Relaxed surfaces of TeHg2Po (Cmmm)

Miller indices refer to the conventional cell with roughly a = 11.2 Å, b = 11.6 Å, c = 4.7 Å. A slab's termination, or an adsorbate's site, needn't be the most stable one. Unless it was free, the lattice is the bulk crystal's, which may come from another functional.

A (110) slab (8 Hg, 4 Po and 4 Te atoms), relaxed in r2SCAN+rVV10 with the first 8 atoms held:
16
Lattice="4.6976 0 0 0 8.0891 0 0 0 27.634" pbc="T T F"
Po 2.349 5.471 11.236
Hg 2.349 2.514 11.267
Te 0 1.443 12.354
Hg 0 6.647 12.396
Hg 0 1.442 15.238
Te 0 6.646 15.28
Po 2.349 2.618 16.398
Hg 2.349 5.575 16.367
Te 0 6.32 6.977
Hg 0 0.821 7.907
Po 2.349 2.429 8.316
Hg 2.349 5.701 8.351
Hg 2.349 2.388 19.283
Po 2.349 5.66 19.318
Hg 0 7.268 19.727
Te 0 1.769 20.657

A (110) slab (8 Hg, 4 Po and 4 Te atoms), relaxed in r2SCAN+rVV10 with the first 8 atoms held:
16
Lattice="4.6976 0 0 0 8.0891 0 0 0 27.5495" pbc="T T F"
Hg 0 1.442 11.152
Te 0 6.646 11.194
Po 2.349 2.618 12.311
Hg 2.349 5.575 12.281
Po 2.349 5.587 15.238
Hg 2.349 2.63 15.269
Te 0 1.558 16.355
Hg 0 6.763 16.398
Po 2.349 5.71 6.916
Hg 2.349 3.058 7.909
Te 0 1.551 8.277
Hg 0 6.409 8.395
Hg 0 1.796 19.155
Te 0 6.654 19.273
Hg 2.349 5.147 19.641
Po 2.349 2.494 20.633

A (100) slab (12 Hg, 6 Po and 6 Te atoms), relaxed in r2SCAN+rVV10 with the first 12 atoms held:
24
Lattice="4.6976 0 0 0 11.5213 0 0 0 31.3363" pbc="T T F"
Po 2.349 2.085 12.829
Hg 0 3.736 12.829
Hg 0 7.785 12.829
Po 2.349 9.437 12.829
Hg 2.349 0 14.927
Te 0 5.761 14.884
Hg 2.349 5.761 16.409
Te 0 0 16.453
Hg 0 2.025 18.508
Po 2.349 3.676 18.508
Po 2.349 7.845 18.508
Hg 0 9.497 18.508
Po 2.349 3.48 7.038
Hg 0 2.055 7.954
Te 0 11.157 9.2
Hg 2.349 4.938 9.43
Hg 2.349 0.062 10.669
Te 0 5.749 10.721
Te 0 0.011 20.616
Hg 2.349 5.699 20.668
Hg 2.349 0.823 21.906
Te 0 6.125 22.136
Hg 0 3.706 23.382
Po 2.349 2.281 24.299

A (010) slab (12 Hg, 6 Po and 6 Te atoms), relaxed in r2SCAN+rVV10 with the first 12 atoms held:
24
Lattice="4.6976 0 0 0 11.3575 0 0 0 31.582" pbc="T T F"
Hg 2.349 2.098 12.911
Te 0 3.624 12.911
Te 0 7.734 12.911
Hg 2.349 9.259 12.911
Hg 0 5.679 14.935
Po 2.349 0 14.995
Hg 0 0 16.647
Po 2.349 5.679 16.587
Te 0 2.055 18.671
Hg 2.349 3.581 18.671
Hg 2.349 7.777 18.671
Te 0 9.303 18.671
Te 0 2.353 7.079
Hg 2.349 3.682 7.941
Po 2.349 6.152 9.265
Hg 0 0.887 9.368
Po 2.349 0.022 10.773
Hg 0 5.577 10.816
Hg 0 0.102 20.766
Po 2.349 5.657 20.809
Hg 0 4.792 22.214
Po 2.349 10.884 22.317
Hg 2.349 1.997 23.641
Te 0 3.325 24.503

A (021) slab (12 Hg, 6 Po and 6 Te atoms), relaxed in r2SCAN+rVV10 with the first 10 atoms held:
24
Lattice="9.3542 0 0 -2.4592 9.0251 0 0 0 25.2217" pbc="T T F"
Hg 0.994 3.746 10.791
Hg 3.542 7.081 10.791
Hg 5.748 2.755 11.331
Po 3.552 4.433 12.108
Te 5.748 0.169 12.611
Te 8.243 3.435 12.611
Po -1.375 8.197 13.114
Hg 8.242 0.85 13.89
Hg -1.365 5.549 14.431
Hg 1.183 8.883 14.431
Po 5.652 2.091 8.396
Hg 8.386 1.796 8.591
Hg 5.756 4.837 8.652
Te 1.635 1.622 8.994
Te 5.739 7.449 9.001
Po 1.113 6.298 9.27
Hg -0.967 7.962 10.261
Hg 3.144 4.668 14.96
Po 1.064 6.331 15.952
Te 3.001 1.982 16.228
Te 5.792 5.181 16.221
Hg 5.604 1.808 16.63
Hg 5.775 7.793 16.57
Po 8.339 1.513 16.826
